Relaxed surfaces of CuNbMo2Se6 (Pm)

Miller indices refer to the conventional cell with roughly a = 5.9 Å, b = 10.2 Å, c = 13.4 Å, beta = 99.0°. A slab's termination, or an adsorbate's site, needn't be the most stable one. Unless it was free, the lattice is the bulk crystal's, which may come from another functional.

A (12-3) slab (16 Cu, 32 Mo, 16 Nb and 96 Se atoms), relaxed in r2SCAN+rVV10 with the first 58 atoms held:
160
Lattice="15.5323 0 0 3.8297 16.7033 0 0 0 26.9048" pbc="T T F"
Mo 16.007 14.611 11.229
Se 2.618 4.083 11.333
Se 12.263 12.57 11.268
Nb 16.637 6.196 11.368
Se 4.727 8.241 11.35
Se 8.97 12.787 11.647
Se 7.421 0.362 11.758
Mo 12.73 15.007 11.776
Cu 11.098 2.351 11.878
Se 14.801 4.457 11.867
Mo 13.335 6.521 11.867
Se 17.068 8.742 11.985
Se 5.698 13.294 12.227
Se 4.076 0.726 12.31
Nb 9.422 15.328 12.261
Se 11.492 4.868 12.414
Mo 10.01 6.932 12.403
Se 13.792 8.954 12.367
Cu 12.163 10.791 12.74
Se 17.872 13.747 12.725
Se 0.77 1.143 12.778
Mo 6.033 15.756 12.753
Se 8.183 5.225 12.864
Nb 6.674 7.352 12.885
Se 10.25 9.407 12.853
Se 14.579 14.075 13.247
Se 13.05 1.61 13.296
Mo 18.265 16.193 13.294
Se 4.788 5.612 13.385
Mo 3.345 7.704 13.411
Se 7.071 9.883 13.494
Nb 14.967 16.579 13.732
Se 9.566 1.978 13.839
Se 11.371 14.47 13.843
Se 1.502 6.021 13.909
Mo 15.585 8.097 13.924
Se 3.813 10.161 13.861
Cu 9.465 13.074 13.941
Se 6.275 2.305 14.203
Cu 17.787 11.95 14.194
Mo 7.748 0.246 14.281
Se 7.834 14.908 14.32
Se 13.721 6.42 14.385
Nb 12.208 8.534 14.42
Se 15.83 10.579 14.402
Se 4.54 15.125 14.699
Mo 4.471 0.642 14.828
Se 2.992 2.7 14.81
Cu 6.669 4.689 14.93
Se 10.371 6.795 14.919
Mo 8.906 8.859 14.919
Se 12.638 11.08 15.037
Nb 1.163 0.962 15.313
Se 16.801 15.632 15.279
Se 15.178 3.064 15.362
Se 9.362 11.291 15.419
Se 7.062 7.205 15.466
Mo 5.58 9.269 15.455
Se 6.868 2.963 6.679
Se 4.506 10.368 7.085
Se 16.083 5.307 7.441
Se 10.752 3.11 7.482
Se 12.747 5.378 7.635
Se 10.955 12.16 7.58
Se 6.72 13.94 7.664
Se 3.569 2.535 7.841
Mo 8.622 3.704 8.098
Cu 11.262 7.015 8.139
Se 16.703 10.384 8.07
Nb 8.61 12.33 8.139
Se 3.423 14.211 8.076
Se 9.085 6.065 8.245
Cu 3.118 8.978 8.309
Se 13.65 10.606 8.351
Mo 4.872 12.229 8.449
Nb 5.448 4.009 8.543
Se 15.733 14.511 8.621
Se 5.902 6.416 8.805
Se 15.938 2.662 8.908
Mo 2.338 4.354 8.885
Mo 17.338 12.533 9.018
Se 12.343 14.97 9.22
Se 2.752 6.785 9.298
Nb 13.931 12.884 9.349
Mo 14.463 4.653 9.35
Cu 16.571 8.583 9.617
Se 6.893 11.308 9.717
Mo 10.193 13.475 9.665
Se 8.974 15.597 9.678
Se 12.724 2.845 9.834
Nb 11.09 4.873 9.795
Se 14.692 7.107 9.821
Se 5.744 15.953 10.206
Mo 7.153 13.867 10.262
Se 9.09 3.22 10.442
Mo 7.739 5.4 10.361
Se 11.491 7.464 10.415
Cu 0.328 1.085 10.483
Se 3.581 11.618 10.456
Cu 13.784 10.55 10.68
Nb 3.882 14.21 10.697
Se 17.835 16.287 10.745
Se 8.24 7.832 10.819
Se 5.914 3.623 10.911
Mo 4.483 5.771 10.861
Se 15.77 12.082 10.951
Se 14.53 16.67 11.125
Cu 6.685 9.585 11.202
Se 5.84 11.845 15.693
Mo 13.314 1.401 15.848
Se 11.863 3.562 15.835
Se 13.439 16.101 15.788
Se 3.713 7.607 15.931
Nb 2.238 9.727 15.94
Cu 7.787 13.335 16.128
Se 8.678 4.001 16.247
Se 10.151 16.429 16.295
Mo 10.018 1.826 16.367
Se 15.938 7.978 16.449
Mo 14.448 10.042 16.453
Se 18.151 12.342 16.473
Nb 6.716 2.246 16.744
Se 5.074 4.418 16.808
Se 3.108 0.069 16.88
Mo 11.271 10.443 16.911
Se 12.628 8.338 16.997
Se 14.799 12.535 16.964
Cu 13.168 14.163 17.022
Cu 5.048 15.302 17.056
Mo 3.384 2.535 17.313
Se 1.809 4.593 17.289
Nb 7.569 10.849 17.298
Se 15.069 0.414 17.409
Se 11.174 13.029 17.455
Mo 4.535 11.312 17.719
Mo 15.615 2.855 17.821
Se 11.826 0.75 17.89
Se 9.366 9.035 17.908
Se 5.834 9.168 18.036
Nb 12.006 3.164 18.26
Se 8.491 1.273 18.368
Mo 16.655 11.68 18.359
Se 2.691 9.727 18.531
Cu 18.542 14.875 18.486
Mo 8.743 3.686 18.638
Se 8.139 12.862 18.607
Nb 12.898 11.612 18.719
Se 4.975 13.573 18.656
Se 5.283 1.656 18.844
Se 14.09 4.381 18.904
Se 14.867 9.991 19.032
Mo 10.128 11.309 18.958
Mo 5.675 4.054 19.118
Se 7.506 5.656 19.193
Se 1.831 1.988 19.34
Cu 2.824 4.193 19.37
Se 17.045 13.506 19.729
Se 10.633 3.883 20.174
Se 11.656 11.057 20.836
Se 4.381 4.625 20.987

A (12-3) slab (16 Cu, 32 Mo, 16 Nb and 96 Se atoms), relaxed in r2SCAN+rVV10 with the first 58 atoms held:
160
Lattice="15.5323 0 0 3.8297 16.7033 0 0 0 26.9048" pbc="T T F"
Mo 16.007 14.611 11.229
Se 2.618 4.083 11.333
Se 12.263 12.57 11.268
Nb 16.637 6.196 11.368
Se 4.727 8.241 11.35
Se 8.97 12.787 11.647
Se 7.421 0.362 11.758
Mo 12.73 15.007 11.776
Cu 11.098 2.351 11.878
Se 14.801 4.457 11.867
Mo 13.335 6.521 11.867
Se 17.068 8.742 11.985
Se 5.698 13.294 12.227
Se 4.076 0.726 12.31
Nb 9.422 15.328 12.261
Se 11.492 4.868 12.414
Mo 10.01 6.932 12.403
Se 13.792 8.954 12.367
Cu 12.163 10.791 12.74
Se 17.872 13.747 12.725
Se 0.77 1.143 12.778
Mo 6.033 15.756 12.753
Se 8.183 5.225 12.864
Nb 6.674 7.352 12.885
Se 10.25 9.407 12.853
Se 14.579 14.075 13.247
Se 13.05 1.61 13.296
Mo 18.265 16.193 13.294
Se 4.788 5.612 13.385
Mo 3.345 7.704 13.411
Se 7.071 9.883 13.494
Nb 14.967 16.579 13.732
Se 9.566 1.978 13.839
Se 11.371 14.47 13.843
Se 1.502 6.021 13.909
Mo 15.585 8.097 13.924
Se 3.813 10.161 13.861
Cu 9.465 13.074 13.941
Se 6.275 2.305 14.203
Cu 17.787 11.95 14.194
Mo 7.748 0.246 14.281
Se 7.834 14.908 14.32
Se 13.721 6.42 14.385
Nb 12.208 8.534 14.42
Se 15.83 10.579 14.402
Se 4.54 15.125 14.699
Mo 4.471 0.642 14.828
Se 2.992 2.7 14.81
Cu 6.669 4.689 14.93
Se 10.371 6.795 14.919
Mo 8.906 8.859 14.919
Se 12.638 11.08 15.037
Nb 1.163 0.962 15.313
Se 16.801 15.632 15.279
Se 15.178 3.064 15.362
Se 9.362 11.291 15.419
Se 7.062 7.205 15.466
Mo 5.58 9.269 15.455
Se 6.873 2.992 6.658
Se 4.521 10.389 7.093
Se 16.082 5.305 7.443
Se 10.752 3.097 7.469
Se 12.747 5.375 7.635
Se 10.862 12.194 7.564
Se 6.707 13.978 7.655
Se 3.58 2.527 7.866
Mo 8.631 3.704 8.092
Cu 11.264 7.015 8.138
Se 16.755 10.367 8.064
Nb 8.522 12.325 8.124
Se 3.422 14.229 8.073
Se 9.09 6.064 8.245
Cu 3.133 8.963 8.295
Se 13.589 10.661 8.338
Mo 4.871 12.248 8.45
Nb 5.467 4.007 8.537
Se 15.74 14.514 8.629
Se 5.903 6.417 8.807
Se 15.935 2.664 8.908
Mo 2.336 4.35 8.886
Mo 17.348 12.542 9.009
Se 12.339 14.959 9.215
Se 2.755 6.778 9.298
Mo 14.46 4.653 9.352
Nb 13.94 12.878 9.355
Cu 16.572 8.584 9.617
Se 6.874 11.308 9.734
Mo 10.184 13.476 9.659
Se 8.981 15.601 9.677
Se 12.721 2.845 9.836
Nb 11.091 4.872 9.795
Se 14.693 7.109 9.821
Se 5.744 15.958 10.209
Mo 7.152 13.873 10.262
Se 9.091 3.22 10.438
Mo 7.737 5.399 10.361
Se 11.492 7.464 10.415
Cu 0.32 1.084 10.481
Se 3.58 11.62 10.455
Cu 13.799 10.537 10.668
Nb 3.882 14.213 10.699
Se 17.833 16.289 10.746
Se 8.241 7.831 10.818
Se 5.917 3.622 10.91
Mo 4.485 5.767 10.862
Se 15.779 12.078 10.947
Se 14.53 16.668 11.124
Cu 6.684 9.578 11.206
Se 5.827 11.834 15.738
Mo 13.315 1.399 15.848
Se 11.865 3.561 15.835
Se 13.44 16.095 15.793
Se 3.716 7.607 15.93
Nb 2.238 9.73 15.945
Cu 7.785 13.333 16.121
Se 8.679 4 16.246
Se 10.151 16.428 16.295
Mo 10.019 1.824 16.366
Se 15.932 7.985 16.448
Mo 14.451 10.052 16.446
Se 18.129 12.38 16.435
Nb 6.716 2.245 16.744
Se 5.073 4.416 16.808
Se 3.105 0.066 16.879
Mo 11.294 10.458 16.924
Se 12.637 8.352 17.003
Se 14.844 12.56 16.969
Cu 13.208 14.189 17.103
Cu 5.044 15.292 17.065
Mo 3.381 2.533 17.313
Se 1.81 4.593 17.29
Nb 7.605 10.876 17.331
Se 15.072 0.416 17.41
Se 11.194 13.036 17.401
Mo 4.403 11.298 17.727
Mo 15.618 2.856 17.822
Se 11.826 0.748 17.89
Se 9.404 9.097 17.998
Se 5.837 9.215 18.028
Nb 12.01 3.162 18.259
Mo 16.743 11.665 18.342
Se 8.491 1.271 18.367
Cu 18.539 14.894 18.505
Mo 8.738 3.686 18.637
Se 2.66 9.649 18.561
Se 8.161 12.938 18.592
Nb 12.929 11.683 18.714
Se 4.939 13.547 18.652
Se 5.283 1.654 18.843
Se 14.094 4.375 18.911
Se 14.871 10.012 19.023
Mo 10.134 11.4 18.961
Mo 5.683 4.053 19.115
Se 7.507 5.659 19.189
Se 1.831 1.981 19.341
Cu 2.824 4.185 19.372
Se 17.074 13.501 19.728
Se 10.632 3.882 20.168
Se 11.675 11.235 20.847
Se 4.387 4.621 20.984

A (122) slab (16 Cu, 32 Mo, 16 Nb and 96 Se atoms), relaxed in r2SCAN+rVV10 with the first 58 atoms held:
160
Lattice="15.5323 0 0 -5.0876 16.0628 0 0 0 27.3679" pbc="T T F"
Mo 8.248 15.215 11.483
Mo 0.489 7.324 11.597
Se -3.586 13.118 11.647
Se -0.976 5.263 11.683
Se 9.007 9.056 11.946
Se 11.5 0.825 12.012
Cu 2.791 3.566 12.009
Mo 4.922 14.833 12.041
Nb 12.723 7.029 12.1
Se 8.633 12.791 12.174
Se 11.199 4.932 12.269
Se 8.243 0.564 12.39
Se 5.661 8.645 12.464
Cu 1.06 1.825 12.639
Mo 9.334 6.623 12.623
Nb 1.586 14.507 12.59
Se 7.905 4.538 12.744
Se 5.284 12.401 12.696
Se 4.727 0.18 12.957
Se 2.356 8.331 13.006
Mo -1.742 14.117 13.089
Mo 6.057 6.227 13.17
Se 4.698 4.095 13.305
Se 1.975 12.009 13.257
Nb 2.749 5.866 13.626
Se -0.897 7.985 13.612
Mo 10.497 13.752 13.623
Se -3.552 15.795 13.631
Se -1.334 11.693 13.737
Se 1.16 3.779 13.869
Cu -2.849 9.563 13.873
Se 8.704 15.499 13.951
Se 11.152 7.583 14.13
Cu 6.684 0.805 14.194
Se 13.399 3.487 14.194
Mo -0.641 5.532 14.186
Nb 7.12 13.418 14.193
Se 10.803 11.318 14.268
Se 5.163 15.178 14.533
Se 7.861 7.34 14.555
Mo 3.818 13.045 14.657
Mo 11.592 5.155 14.77
Se 7.517 10.949 14.82
Se 10.127 3.094 14.857
Se 4.577 6.886 15.119
Cu 13.894 1.396 15.183
Mo 0.493 12.664 15.215
Se 1.983 14.718 15.186
Nb 8.294 4.859 15.273
Se 4.204 10.622 15.348
Se 6.769 2.762 15.442
Se 1.232 6.476 15.638
Se -1.274 14.457 15.564
Mo 4.904 4.453 15.797
Nb -2.843 12.337 15.764
Cu 7.075 15.718 15.813
Se 3.476 2.369 15.917
Se 0.854 10.231 15.87
Se 6.099 11.42 7.132
Se 6.925 3.721 7.433
Se 12.819 0.093 7.475
Se 0.062 2.695 7.451
Se 9.833 8.468 7.526
Se 1.467 11.151 7.698
Se 6.687 7.899 7.838
Se 3.393 3.145 7.852
Se 4.261 15.595 7.892
Cu 5.319 13.484 7.976
Nb 5.482 1.859 8.065
Mo 7.927 10.009 8.221
Se -2.143 10.582 8.175
Se 0.882 15.434 8.369
Cu -0.029 4.778 8.505
Se 3.484 7.697 8.465
Mo 1.757 1.318 8.643
Cu 7.181 5.71 8.717
Mo 5.094 9.672 8.654
Se -2.54 15.067 8.86
Se 0.078 7.116 8.981
Mo 14.659 1.01 9.051
Se 12.709 2.81 9.171
Nb 1.541 9.267 9.162
Cu 5.244 4.137 9.28
Se 9.84 11.012 9.339
Nb 11.227 0.623 9.389
Cu -0.249 11.507 9.378
Se 12.344 6.899 9.488
Se 9.744 14.613 9.48
Se 9.269 2.291 9.605
Mo -1.608 8.898 9.654
Mo 7.849 0.218 9.931
Mo 10.418 8.496 9.946
Se 9.109 6.327 10.087
Se 6.414 14.19 10.078
Se 6.728 10.578 10.271
Mo -0.615 15.986 10.403
Se 6.007 1.978 10.484
Nb 7.151 8.063 10.455
Se 3.505 10.219 10.546
Se 3.08 13.858 10.573
Se 5.567 5.969 10.67
Se 2.657 1.648 10.834
Cu 11.169 2.975 10.96
Se 2.3 5.661 10.987
Mo 3.777 7.722 11.039
Se -0.288 13.521 11.017
Nb -3.99 15.588 11.039
Se 0.137 9.881 11.187
Se 14.662 1.342 11.44
Se 12.258 9.557 11.413
Se 13.467 6.137 16.204
Se 10.773 14.063 16.151
Mo 9.375 11.935 16.265
Se 0.279 1.845 16.425
Mo 1.62 4.039 16.351
Se -2.474 9.712 16.37
Nb 13.876 3.679 16.831
Se 10.16 5.862 16.759
Mo 6.047 11.661 16.834
Se 7.6 13.643 16.81
Se 12.178 1.626 16.892
Se 9.69 9.445 16.866
Nb 2.794 11.375 17.187
Se 4.353 13.519 17.193
Mo 10.447 3.419 17.341
Se 6.766 5.449 17.275
Se 8.967 1.254 17.447
Cu -2.795 14.747 17.466
Se 6.076 9.231 17.603
Se 3.437 5.06 17.806
Mo -0.781 10.923 17.769
Se 5.698 0.889 17.997
Mo 7.099 3.016 17.984
Se 0.831 12.909 18.068
Mo 11.607 10.51 18.221
Se 2.775 8.965 18.324
Nb 3.851 2.56 18.351
Se 0.214 4.671 18.39
Cu 7.344 7.358 18.546
Se -2.502 12.567 18.466
Cu 5 15.308 18.666
Mo 0.485 2.272 18.772
Nb 8.183 10.085 18.824
Se 9.763 12.138 18.825
Se 2.333 0.591 18.913
Se 12.322 4.325 18.891
Mo 4.373 10.627 19.123
Mo 12.248 1.895 19.246
Cu 3.216 13.1 19.213
Se 8.975 4.121 19.404
Mo 1.536 10.764 19.44
Se 6.5 11.957 19.43
Se -0.408 9.298 19.485
Nb 9.846 1.775 19.711
Se 5.659 3.647 19.879
Se 11.692 9.149 20
Se 14.471 1.827 20.515
Se 8.235 8.327 20.462
Se 6.104 15.958 20.669
Se 3.191 11.767 21.093

A (120) slab (12 Cu, 24 Mo, 12 Nb and 72 Se atoms), relaxed in r2SCAN+rVV10 with the first 47 atoms held:
120
Lattice="13.4255 0 0 -1.8347 15.4236 0 0 0 26.5832" pbc="T T F"
Cu 3.808 15.027 11.123
Se 0.153 7.419 11.214
Se 6.107 15.2 11.274
Mo 2.377 2.495 11.379
Mo 8.967 5.035 11.412
Se 11.141 0.085 11.545
Se 3.437 7.75 11.504
Se 7.452 3.034 11.699
Se -0.325 10.782 11.859
Nb 8.557 8.308 11.995
Mo 1.915 5.789 12.051
Se 10.732 3.365 12.172
Se 2.954 11.233 12.185
Cu 11.604 8.71 12.348
Se 7.035 6.28 12.469
Se -0.774 14.038 12.521
Mo 8.049 11.66 12.648
Nb 1.495 9.099 12.69
Se 10.332 6.593 12.869
Cu 4.317 9.424 12.975
Se 2.505 14.394 12.991
Se 0.633 1.9 13.14
Se 6.625 9.613 13.142
Mo 0.997 12.392 13.314
Mo 7.575 14.904 13.318
Se 3.846 2.21 13.413
Se 9.816 10.039 13.516
Cu 6.152 2.382 13.564
Se 6.118 12.869 13.747
Se 0.143 5.214 13.785
Nb 8.919 2.753 13.89
Mo 2.377 0.23 13.957
Se 9.415 13.306 14.005
Se 3.423 5.726 14.078
Se 7.452 0.616 14.451
Mo 8.492 6.116 14.542
Se -0.325 8.491 14.465
Nb 1.955 3.58 14.617
Se 10.732 1.128 14.718
Cu 4.725 3.955 14.947
Se 2.954 8.873 14.871
Se -0.764 11.771 15.038
Se 7.025 4.128 15.098
Mo 1.46 6.847 15.203
Mo 8.049 9.387 15.236
Se 2.519 12.101 15.328
Se 10.224 4.436 15.369
Se 0.255 2.994 7.011
Se 4.012 3.599 7.541
Se 0.705 6.514 7.931
Se 6.65 14.018 7.879
Mo 9.84 0.803 8.126
Se 7.318 8.953 8.102
Se 3.897 7.084 8.218
Se 9.812 14.59 8.334
Mo 2.019 2.54 8.52
Nb 9.405 3.653 8.515
Cu 12.686 4.67 8.456
Se 7.642 1.883 8.614
Se 0.117 9.721 8.722
Nb 2.564 5.067 9.003
Se 11.444 2.366 9.146
Cu 5.184 5.259 9.136
Se 3.307 10.13 9.052
Se 7.475 5.366 9.226
Se -0.229 12.958 9.268
Mo 8.789 7.534 9.399
Se 2.886 13.374 9.4
Se 10.678 5.715 9.506
Mo 1.885 8.151 9.535
Cu 5.192 13.504 9.644
Mo 8.427 10.136 9.935
Se 0.961 0.802 10.029
Se 4.145 1.307 10
Nb 7.989 13.819 10.044
Se 10.619 8.998 10.151
Mo 1.43 11.33 10.162
Se 0.633 4.105 10.535
Mo 9.389 1.818 10.635
Se 6.499 11.635 10.556
Se 9.781 12.14 10.788
Nb 1.013 14.602 10.784
Se 3.957 4.54 11.121
Se 6.511 7.371 15.527
Se -1.325 15.23 15.73
Mo 0.988 10.18 15.836
Nb 7.648 12.692 15.838
Se 9.792 7.696 16.027
Se 3.767 0.166 16.16
Se 6.033 10.666 16.272
Cu 10.645 13.276 16.414
Mo 8.964 0.604 16.473
Nb 0.567 13.385 16.499
Se 9.56 11.026 16.616
Mo 1.764 1.717 16.713
Se 3.597 3.356 16.862
Se -0.426 6.052 16.894
Cu 3.425 13.711 16.878
Mo 8.516 3.81 17.12
Se 5.719 13.978 17.139
Mo 1.35 4.329 17.197
Se 2.787 6.492 17.39
Cu 5.14 6.707 17.443
Se 8.789 14.342 17.472
Se 7.055 1.845 17.557
Nb 7.923 7.08 17.71
Se 10.255 2.184 17.887
Nb 0.818 8.213 17.983
Mo 7.75 10.119 17.967
Mo 0.53 10.743 18.186
Se -1.241 12.651 18.188
Cu 3.763 8.617 18.343
Se 0.167 2.549 18.35
Se 6.548 5.039 18.376
Se 9.72 5.385 18.572
Se 2.006 12.827 18.587
Se 5.999 8.491 18.948
Se 12.217 9.112 19.071
Se 9.178 8.779 19.286
Se 2.142 9.44 19.734
